Relaxed point defects in BaSrCs2Si2Te6 (C2)

Each is one defect in a periodic cell, named by the atoms that it adds and removes. Nearby atoms may have rearranged, and its site needn't be the most stable one. Unless it was free, the lattice is the bulk crystal's, which may come from another functional.

Cs in place of one Ba atom (Ba9Cs21Si20Sr10Te60, charge -1), relaxed in r2SCAN:
120
Lattice="5.1906 -13.7738 9.5947 -5.1906 -13.7738 -9.5947 15.0027 6.8869 -9.5967" pbc="T T T"
Si 9.835 -6.965 -18.003
Te 10.844 -9.166 -17.258
Cs 8.371 -4.331 -14.455
Cs 12.361 -2.475 -14.451
Cs 12.267 -11.201 -14.423
Cs 8.295 -9.3 -14.404
Te 13.245 -13.569 -11.659
Te 9.828 -15.904 -11.582
Te 5.257 -13.704 -11.597
Te 1.54 -11.82 -11.596
Te 9.512 -11.79 -11.614
Te 5.752 -8.982 -11.567
Te 9.303 -6.806 -11.607
Te 13.658 -4.953 -11.606
Te 5.627 -4.875 -11.624
Te 9.846 -2.168 -11.55
Te 13.35 0.013 -11.605
Te 13.905 -9.065 -11.546
Si 2.866 -13.802 -10.778
Si 10.901 -13.745 -10.789
Si 6.914 -6.877 -10.782
Si 10.964 -0.043 -10.775
Sr 10.988 -18.386 -9.624
Ba 6.949 -16.09 -9.596
Sr -1.176 -11.502 -9.567
Sr 6.854 -11.472 -9.606
Ba 10.959 -9.256 -9.629
Ba 2.837 -9.193 -9.608
Sr 10.953 -4.653 -9.589
Ba 6.936 -2.312 -9.608
Si 2.876 -13.801 -8.419
Si 10.878 -13.787 -8.416
Si 6.924 -6.89 -8.423
Si 15.002 -6.926 -8.41
Si 10.963 -0.025 -8.417
Te 8.048 -9.013 -7.652
Te 12.622 -20.567 -7.613
Te 8.261 -18.699 -7.607
Te 4.02 -15.917 -7.638
Te 11.866 -15.924 -7.564
Te 0.491 -13.716 -7.594
Te 8.478 -13.603 -7.603
Te 4.161 -11.789 -7.594
Te 12.252 -11.817 -7.602
Te -0.019 -9.014 -7.608
Te 4.537 -6.803 -7.6
Te 12.605 -6.826 -7.6
Te 8.231 -4.896 -7.589
Te 12.079 -2.155 -7.635
Te 8.575 0.078 -7.59
Te 12.28 1.963 -7.6
Te -3.724 -12.057 -7.431
Cs 5.686 -23.047 -4.799
Cs 5.465 -18.12 -4.796
Cs 1.448 -16.279 -4.791
Cs 9.331 -16.177 -4.8
Cs 1.39 -11.269 -4.788
Cs 9.533 -11.229 -4.81
Cs 5.47 -9.365 -4.819
Cs 13.555 -9.401 -4.804
Cs 5.454 -4.374 -4.791
Cs 13.566 -4.365 -4.801
Cs 9.509 -2.473 -4.785
Cs 9.544 2.511 -4.807
Te 18.727 -5.181 -2.165
Te 3.148 -22.802 -2.031
Te 6.524 -20.477 -2.002
Te 2.756 -18.694 -1.985
Te 2.391 -13.708 -1.984
Te 10.456 -13.686 -2.007
Te 6.765 -11.777 -2.001
Te 14.858 -11.822 -2.018
Te 2.926 -9.054 -1.957
Te 10.992 -9.034 -1.972
Te 6.432 -6.82 -2.007
Te 14.497 -6.805 -2.02
Te 2.717 -4.947 -2.007
Te 10.781 -4.916 -2.003
Te 6.926 -2.159 -1.952
Te 2.385 0.096 -1.988
Te 6.917 -15.877 -1.908
Si 4.129 -20.664 -1.177
Si -0.005 -13.814 -1.173
Si 8.074 -13.763 -1.162
Si 4.044 -6.924 -1.179
Si 12.112 -6.905 -1.195
Ba 16.22 -9.201 -0.061
Cs 0.002 -23.083 -0.005
Sr -0.001 -18.485 0.001
Sr 8.135 -18.352 0.006
Sr 4.048 -11.535 0.008
Sr 12.136 -11.512 -0.016
Ba -0.002 -9.274 -0.002
Ba 8.093 -9.213 0.002
Sr 0.006 -4.757 0.008
Sr 8.068 -4.629 0.011
Ba 3.984 -2.329 0.021
Ba 4.028 -16.135 0.066
Si 4.104 -20.626 1.196
Si 8.099 -13.755 1.196
Si 4.049 -6.931 1.18
Si 12.132 -6.906 1.162
Te 13.296 -9.028 1.901
Te 5.493 -18.675 2.026
Te 1.087 -15.953 1.969
Te 9.246 -15.869 1.972
Te 5.711 -13.675 2.026
Te 1.33 -11.832 2.02
Te 9.424 -11.77 2.018
Te 5.18 -9.051 1.957
Te 1.662 -6.886 2.013
Te 9.746 -6.821 2.004
Te 5.336 -4.924 2.006
Te 1.761 -20.45 2.062
Cs 2.745 -18.093 4.827
Cs 6.717 -16.191 4.809
Cs 6.674 -11.203 4.855
Cs 2.655 -9.367 4.859
Te 4.186 -16.064 7.663
Si 5.175 -13.854 8.408
